Relaxed point defects in CdSnIn2N4 (I-42m)

Each is one defect in a periodic cell, named by the atoms that it adds and removes. Nearby atoms may have rearranged, and its site needn't be the most stable one. Unless it was free, the lattice is the bulk crystal's, which may come from another functional.

Sn in place of one N atom (Cd8In16N31Sn9, charge +4, atomic moments summing to 0.7 μB), loosely relaxed in r2SCAN:
64
Lattice="-10.0762 0 0 0 -10.0762 0 -5.0381 -5.0381 9.835" pbc="T T T"
Sn -2.6 -7.639 0
Cd -5.08 -0.033 0.043
N -1.378 -8.808 1.211
N -8.709 -6.351 1.18
N -3.75 -6.406 1.186
N -6.294 -3.652 1.176
N -1.385 -3.711 1.173
N -8.768 -1.35 1.187
N -3.696 -1.344 1.237
N -6.46 -8.743 1.267
In -10.328 -7.313 2.147
In -7.55 -4.901 2.309
In -7.509 -10.211 2.393
In -5.043 -7.589 2.418
In -2.627 -5.008 2.378
In -10.123 -2.527 2.38
In -2.536 -10.102 2.488
In -5.016 -2.515 2.469
N -11.344 -6.176 3.604
N -6.317 -6.244 3.63
N -8.917 -3.853 3.583
N -11.237 -11.276 3.659
N -6.223 -11.272 3.689
N -3.903 -8.914 3.655
N -3.934 -3.921 3.669
Sn -8.059 -7.355 4.067
Cd -2.529 -7.587 4.842
Sn -10.164 -4.96 4.778
Sn -10.045 -10.185 4.934
Sn -5.019 -10.115 4.901
Sn -5.086 -5.085 4.918
Cd -7.575 -2.561 4.864
Cd -2.553 -2.567 4.871
N -8.951 -6.223 5.978
N -3.844 -11.308 6.111
N -11.265 -8.957 6.066
N -3.845 -6.233 6.095
N -11.267 -3.887 6.101
N -6.22 -3.859 6.113
N -8.911 -11.369 6.172
N -6 -9.158 6.429
Cd -7.461 -7.667 6.656
In -5.017 -12.623 7.346
In -12.586 -10.158 7.33
In -10.274 -7.577 7.336
In -12.617 -5.021 7.323
In -7.584 -4.888 7.349
In -10.15 -12.658 7.373
In -4.779 -7.575 7.44
In -7.565 -10.364 7.468
N -8.707 -8.695 8.445
N -6.439 -6.444 8.451
N -13.782 -13.804 8.569
N -8.826 -13.823 8.605
N -11.426 -11.456 8.586
N -13.636 -8.791 8.635
N -11.446 -6.335 8.565
N -6.347 -11.568 8.684
Cd -10.077 -10.079 9.749
Cd -5.06 -10.037 9.741
Sn -12.618 -12.626 9.791
Sn -12.546 -7.534 9.828
Sn -7.598 -7.549 9.822
Cd -5.07 -5.063 9.756

Sn in place of one Cd atom (Cd7In16N32Sn9, charge +2), relaxed in r2SCAN:
64
Lattice="-10.0762 0 0 0 -10.0762 0 -5.0381 -5.0381 9.835" pbc="T T T"
Sn -7.559 -7.561 0.03
Cd -10.075 -5.04 0.003
Cd -5.037 -5.038 0.002
Sn -2.516 -2.517 0.031
Cd -5.036 -0.001 0.003
Sn -0.002 0 0.001
N -1.249 -8.826 1.147
N -8.826 -1.249 1.145
N -6.387 -8.745 1.238
N -8.741 -6.39 1.238
N -3.661 -6.414 1.233
N -6.412 -3.663 1.232
N -1.331 -3.688 1.238
N -3.685 -1.334 1.239
In -7.547 -10.055 2.486
In -2.528 -10.097 2.487
In -5.035 -7.562 2.455
In -10.054 -7.547 2.487
In -7.561 -5.035 2.455
In -2.513 -5.04 2.456
In -10.096 -2.528 2.486
In -5.04 -2.514 2.456
N -6.221 -11.251 3.675
N -11.241 -11.244 3.687
N -8.907 -8.91 3.686
N -3.853 -8.902 3.674
N -11.249 -6.223 3.675
N -6.21 -6.213 3.66
N -8.901 -3.855 3.675
N -3.862 -3.864 3.66
Cd -7.561 -12.591 4.933
Sn -10.075 -10.075 4.937
Sn -5.038 -10.075 4.915
Cd -12.589 -7.563 4.93
Cd -7.551 -7.551 4.91
Sn -10.076 -5.037 4.915
Sn -5.037 -5.038 4.893
Cd -2.523 -2.523 4.911
N -3.872 -6.204 6.146
N -6.201 -3.875 6.147
N -3.865 -11.257 6.158
N -8.904 -11.248 6.173
N -11.247 -8.904 6.173
N -6.21 -8.893 6.157
N -8.894 -6.21 6.158
N -11.258 -3.867 6.158
In -5.06 -12.584 7.346
In -5.016 -7.568 7.347
In -12.586 -5.059 7.346
In -7.568 -5.016 7.347
In -10.08 -12.599 7.377
In -12.6 -10.078 7.378
In -7.553 -10.071 7.377
In -10.074 -7.551 7.378
N -8.728 -13.781 8.594
N -11.452 -11.451 8.599
N -6.37 -11.424 8.594
N -13.781 -8.727 8.596
N -8.701 -8.7 8.599
N -11.424 -6.369 8.595
N -13.869 -13.868 8.684
N -6.285 -6.285 8.683
Sn -7.555 -12.596 9.8
Sn -12.595 -7.555 9.8

Sn in place of one In atom (Cd8In15N32Sn9, charge +1), relaxed in r2SCAN:
64
Lattice="-10.0762 0 0 0 -10.0762 0 -5.0381 -5.0381 9.835" pbc="T T T"
Cd -5.038 -10.074 0.002
Cd -5.039 -5.039 0.002
N -6.389 -8.725 1.238
N -3.688 -6.389 1.238
N -6.392 -3.698 1.237
N -1.345 -3.693 1.241
N -8.731 -1.345 1.241
N -3.684 -1.339 1.237
N -1.307 -8.681 1.273
N -8.769 -6.433 1.274
In -7.552 -10.079 2.445
In -2.526 -5.034 2.445
In -2.523 -10.081 2.468
Sn -10.077 -7.555 2.455
In -5.039 -7.556 2.455
In -7.554 -5.031 2.468
In -10.077 -2.517 2.458
In -5.039 -2.517 2.456
N -8.952 -8.862 3.636
N -11.203 -6.251 3.637
N -11.246 -11.246 3.675
N -6.219 -11.242 3.675
N -3.862 -8.899 3.671
N -6.214 -6.214 3.672
N -8.906 -3.867 3.674
N -3.858 -3.871 3.674
Cd -7.558 -12.594 4.918
Sn -10.096 -10.074 4.922
Sn -5.036 -10.074 4.911
Cd -2.531 -7.565 4.929
Cd -7.546 -7.549 4.928
Sn -10.056 -5.038 4.922
Sn -5.04 -5.039 4.912
Cd -2.519 -2.52 4.918
N -8.905 -11.237 6.146
N -3.863 -11.247 6.147
N -6.213 -8.901 6.146
N -3.862 -6.212 6.146
N -11.246 -3.877 6.144
N -6.213 -3.868 6.147
N -11.251 -8.895 6.158
N -8.901 -6.22 6.157
In -10.077 -12.594 7.374
In -5.039 -12.595 7.36
In -12.602 -10.074 7.374
In -7.556 -10.068 7.374
In -10.078 -7.556 7.389
In -5.038 -7.556 7.374
In -12.597 -5.041 7.374
In -7.554 -5.038 7.374
N -13.779 -13.771 8.59
N -8.721 -13.766 8.602
N -11.433 -11.422 8.602
N -6.374 -11.417 8.589
N -13.772 -8.733 8.602
N -8.73 -8.732 8.601
N -11.423 -6.379 8.6
N -6.381 -6.379 8.601
Sn -12.597 -12.614 9.823
Sn -7.556 -12.573 9.823
Cd -5.046 -10.064 9.828
Sn -12.597 -7.554 9.834
Sn -7.556 -7.557 9.834
Cd -15.107 -5.05 9.828

In in place of one N atom (Cd8In17N31Sn8, charge +2), loosely relaxed in r2SCAN:
64
Lattice="-10.0762 0 0 0 -10.0762 0 -5.0381 -5.0381 9.835" pbc="T T T"
N -8.672 -6.234 1.147
N -6.292 -8.675 1.176
N -3.68 -6.394 1.224
N -6.393 -3.654 1.234
N -1.369 -3.7 1.237
N -3.716 -1.371 1.24
N -1.346 -8.758 1.272
N -8.751 -1.317 1.299
In -7.056 -10.261 2.263
In -10.205 -7.097 2.262
In -2.59 -5.006 2.447
In -2.674 -10.074 2.48
In -9.71 -9.701 2.5
In -5.016 -7.507 2.476
In -7.514 -5.001 2.474
In -10.091 -2.663 2.498
In -4.986 -2.601 2.464
N -11.142 -11.128 3.639
N -3.917 -8.883 3.715
N -6.238 -6.227 3.699
N -11.329 -6.142 3.719
N -8.889 -3.902 3.716
N -3.853 -3.87 3.727
N -6.129 -11.344 3.751
Cd -12.586 -12.576 4.934
Cd -12.593 -7.578 4.938
Sn -5.041 -5.047 4.938
Cd -7.571 -12.61 4.952
Sn -5.027 -10.084 4.969
Cd -7.533 -7.546 4.986
Sn -10.096 -5.029 4.953
Sn -10.006 -10.073 5.185
N -8.941 -6.263 6.133
N -3.868 -6.224 6.149
N -3.842 -11.254 6.172
N -11.297 -8.897 6.24
N -6.259 -8.938 6.153
N -6.211 -3.878 6.16
N -11.265 -3.845 6.153
N -8.871 -11.347 6.283
In -5.051 -7.57 7.329
In -7.578 -5.054 7.323
In -12.605 -5.04 7.35
In -5.049 -12.594 7.359
In -12.627 -10.098 7.442
In -7.556 -10.092 7.442
In -10.093 -7.553 7.429
In -10.109 -12.654 7.451
N -6.433 -6.432 8.533
N -13.758 -13.755 8.577
N -8.711 -13.821 8.582
N -11.427 -11.43 8.618
N -6.367 -11.45 8.625
N -13.789 -8.687 8.585
N -8.748 -8.737 8.619
N -11.451 -6.356 8.613
Cd -5.092 -5.053 9.537
Sn -12.612 -12.589 9.832
Sn -7.584 -12.622 9.807
Cd -10.092 -10.086 9.833
Cd -5.075 -10.004 9.753
Sn -12.607 -7.561 9.814
Sn -7.57 -7.56 9.831
Cd -10.018 -5.07 9.763

In in place of one N atom (Cd8In17N31Sn8, charge +4), loosely relaxed in r2SCAN:
64
Lattice="-10.0762 0 0 0 -10.0762 0 -5.0381 -5.0381 9.835" pbc="T T T"
Cd -5.054 -0.042 0.013
N -1.441 -8.785 1.147
N -3.679 -6.362 1.215
N -6.357 -3.675 1.219
N -1.367 -3.707 1.229
N -8.787 -1.432 1.157
N -3.702 -1.367 1.238
N -6.491 -8.689 1.367
N -8.67 -6.5 1.375
In -10.535 -7.31 2.213
In -7.348 -10.521 2.266
In -10.115 -2.547 2.449
In -2.544 -10.106 2.451
In -4.896 -7.55 2.461
In -2.593 -4.972 2.455
In -7.547 -4.891 2.462
In -4.976 -2.581 2.463
In -7.874 -7.868 3.01
N -6.155 -11.35 3.735
N -11.222 -11.221 3.659
N -3.849 -8.928 3.686
N -6.306 -6.306 3.653
N -11.349 -6.154 3.718
N -3.926 -3.925 3.727
N -8.927 -3.847 3.683
Sn -5.018 -10.092 4.922
Sn -10.092 -5.023 4.911
Cd -2.54 -2.543 4.903
Sn -10.12 -10.12 4.98
Cd -2.549 -7.568 4.953
Sn -5.091 -5.089 4.96
Cd -7.576 -2.551 4.965
Cd -7.416 -7.431 5.607
N -3.858 -11.284 6.128
N -11.281 -3.868 6.121
N -8.902 -11.253 6.16
N -11.247 -8.885 6.152
N -3.897 -6.249 6.169
N -8.982 -6.147 6.238
N -6.25 -3.899 6.173
N -6.133 -8.988 6.258
In -10.132 -12.616 7.341
In -5.045 -12.613 7.341
In -12.602 -10.126 7.336
In -12.613 -5.045 7.338
In -7.565 -10.119 7.425
In -10.122 -7.554 7.427
In -4.977 -7.577 7.464
In -7.586 -4.984 7.457
N -13.79 -13.792 8.573
N -8.848 -13.777 8.61
N -6.371 -11.469 8.607
N -11.419 -11.421 8.592
N -13.748 -8.829 8.606
N -8.741 -8.734 8.58
N -11.465 -6.362 8.611
N -6.401 -6.399 8.581
Sn -12.61 -12.616 9.738
Sn -7.643 -12.598 9.763
Cd -10.08 -10.078 9.812
Cd -5.083 -10.07 9.807
Sn -12.589 -7.627 9.775
Sn -7.57 -7.566 9.816
Cd -5.048 -5.046 9.804

In in place of one N atom (Cd8In17N31Sn8, charge -1, atomic moments summing to 0.6 μB), loosely relaxed in r2SCAN:
64
Lattice="-10.0762 0 0 0 -10.0762 0 -5.0381 -5.0381 9.835" pbc="T T T"
Cd -10.072 -10.078 0.043
Sn -7.573 -7.572 0
N -6.222 -8.725 1.042
N -8.733 -6.3 1.149
N -1.387 -8.722 1.216
N -3.707 -6.364 1.238
N -6.366 -3.724 1.217
N -1.347 -3.671 1.224
N -8.715 -1.428 1.168
N -3.666 -1.367 1.207
In -7.25 -10.282 2.168
In -10.231 -7.346 2.312
In -5.058 -7.561 2.443
In -2.546 -4.998 2.428
In -4.965 -2.595 2.409
In -2.533 -10.084 2.46
In -7.566 -5.031 2.453
In -10.08 -2.502 2.468
N -6.118 -6.103 3.645
N -6.118 -11.385 3.651
N -11.339 -11.319 3.693
N -3.893 -8.908 3.663
N -11.336 -6.147 3.698
N -8.92 -3.873 3.676
N -3.805 -3.839 3.68
In -8.524 -8.734 3.782
Cd -7.59 -12.568 4.906
Sn -5.074 -10.091 4.883
Cd -2.534 -7.58 4.917
Sn -10.106 -5.02 4.925
Sn -4.963 -4.963 4.918
Cd -2.555 -12.607 4.984
Sn -10.253 -10.183 5.073
Cd -7.222 -7.101 5.298
N -6.215 -3.852 6.133
N -8.975 -11.366 6.238
N -3.938 -11.264 6.155
N -6.207 -8.919 6.179
N -3.873 -6.21 6.152
N -11.294 -3.893 6.182
N -11.414 -8.942 6.267
N -8.954 -6.113 6.26
In -7.612 -10.105 7.336
In -10.109 -7.602 7.338
In -10.136 -12.67 7.443
In -5.075 -12.598 7.395
In -12.706 -10.143 7.428
In -5 -7.56 7.399
In -12.619 -5.063 7.405
In -7.525 -4.96 7.431
N -13.797 -13.778 8.602
N -8.73 -13.777 8.61
N -11.462 -11.436 8.596
N -6.429 -11.422 8.585
N -13.82 -8.762 8.604
N -8.738 -8.734 8.57
N -11.443 -6.434 8.58
N -6.368 -6.374 8.58
Cd -10.004 -5.136 9.727
Sn -7.607 -12.58 9.827
Cd -10.086 -10.103 9.79
Cd -5.112 -10.055 9.794
Sn -12.589 -7.649 9.79
Sn -7.546 -7.564 9.792

In in place of one Cd atom (Cd7In17N32Sn8, charge +1), relaxed in r2SCAN:
64
Lattice="-10.0762 0 0 0 -10.0762 0 -5.0381 -5.0381 9.835" pbc="T T T"
Sn -7.561 -7.562 0.01
Cd -10.074 -5.039 0.003
Cd -5.037 -5.039 0.002
Sn -2.514 -2.515 0.01
Cd -5.036 -0.001 0.003
In 0 0 0
N -1.292 -8.784 1.187
N -6.387 -8.736 1.236
N -8.734 -6.389 1.237
N -3.675 -6.401 1.234
N -6.399 -3.677 1.234
N -1.338 -3.689 1.236
N -8.783 -1.292 1.187
N -3.686 -1.341 1.237
In -7.552 -10.068 2.47
In -2.523 -10.084 2.471
In -10.068 -7.552 2.47
In -5.038 -7.559 2.456
In -7.559 -5.038 2.457
In -2.516 -5.038 2.456
In -10.083 -2.523 2.47
In -5.038 -2.516 2.456
N -6.216 -11.25 3.676
N -11.245 -11.247 3.68
N -8.905 -8.907 3.68
N -3.858 -8.902 3.675
N -11.249 -6.217 3.675
N -6.211 -6.212 3.671
N -8.901 -3.86 3.676
N -3.863 -3.865 3.67
Cd -7.558 -12.594 4.927
Sn -10.076 -10.076 4.925
Sn -5.038 -10.075 4.915
Cd -12.592 -7.559 4.926
Cd -7.555 -7.556 4.915
Sn -10.076 -5.038 4.915
Sn -5.037 -5.038 4.906
Cd -2.52 -2.521 4.915
N -3.866 -11.254 6.157
N -8.904 -11.249 6.163
N -11.247 -8.904 6.163
N -6.209 -8.899 6.157
N -8.898 -6.21 6.157
N -3.868 -6.207 6.153
N -11.253 -3.867 6.157
N -6.205 -3.871 6.154
In -10.077 -12.597 7.377
In -5.046 -12.59 7.363
In -12.598 -10.076 7.376
In -7.556 -10.074 7.377
In -10.075 -7.554 7.377
In -5.03 -7.562 7.363
In -12.591 -5.046 7.363
In -7.562 -5.029 7.363
N -13.824 -13.824 8.644
N -8.728 -13.775 8.596
N -11.437 -11.437 8.598
N -6.377 -11.423 8.595
N -13.774 -8.728 8.597
N -8.715 -8.715 8.598
N -11.423 -6.377 8.596
N -6.328 -6.329 8.644
Sn -7.552 -12.598 9.819
Sn -12.598 -7.552 9.82

In in place of one Sn atom (Cd8In17N32Sn7, charge -1), relaxed in r2SCAN:
64
Lattice="-10.0762 0 0 0 -10.0762 0 -5.0381 -5.0381 9.835" pbc="T T T"
Cd -10.078 -10.073 0.014
Cd -5.041 -10.074 0
Cd -0.002 -5.036 -0.001
N -6.377 -8.723 1.222
N -1.353 -8.723 1.238
N -8.728 -6.374 1.223
N -3.696 -6.38 1.232
N -6.385 -3.691 1.232
N -1.353 -3.7 1.222
N -8.728 -1.348 1.238
N -3.703 -1.348 1.223
In -7.565 -10.059 2.459
In -2.517 -10.086 2.459
In -10.066 -7.558 2.46
In -5.044 -7.554 2.454
In -7.56 -5.038 2.453
In -2.523 -5.032 2.454
In -10.093 -2.511 2.457
In -5.039 -2.515 2.454
N -11.292 -11.288 3.636
N -8.864 -8.859 3.636
N -6.21 -11.246 3.67
N -3.871 -8.899 3.67
N -11.253 -6.204 3.671
N -6.211 -6.206 3.676
N -8.905 -3.866 3.668
N -3.871 -3.865 3.676
Cd -12.589 -12.583 4.912
Cd -7.57 -12.583 4.922
In -10.078 -10.074 4.913
Sn -5.041 -10.073 4.913
Cd -12.587 -7.565 4.923
Cd -7.57 -7.563 4.913
Sn -10.079 -5.034 4.913
Sn -5.041 -5.036 4.913
N -8.866 -11.286 6.193
N -3.873 -11.246 6.158
N -11.289 -8.863 6.193
N -6.207 -8.9 6.157
N -8.906 -6.202 6.158
N -3.871 -6.205 6.152
N -11.252 -3.868 6.157
N -6.21 -3.866 6.151
In -10.067 -12.587 7.369
In -5.045 -12.591 7.373
In -12.594 -10.059 7.369
In -7.565 -10.084 7.368
In -10.093 -7.558 7.369
In -5.038 -7.553 7.375
In -12.599 -5.037 7.374
In -7.561 -5.031 7.375
N -13.775 -13.768 8.594
N -8.731 -13.775 8.605
N -11.429 -11.422 8.589
N -6.378 -11.421 8.604
N -13.781 -8.724 8.606
N -8.73 -8.723 8.589
N -11.428 -6.371 8.604
N -6.384 -6.377 8.595
Sn -12.597 -12.591 9.828
Sn -7.559 -12.593 9.832
Cd -10.078 -10.073 9.821
Sn -12.599 -7.552 9.833
Sn -7.561 -7.555 9.829
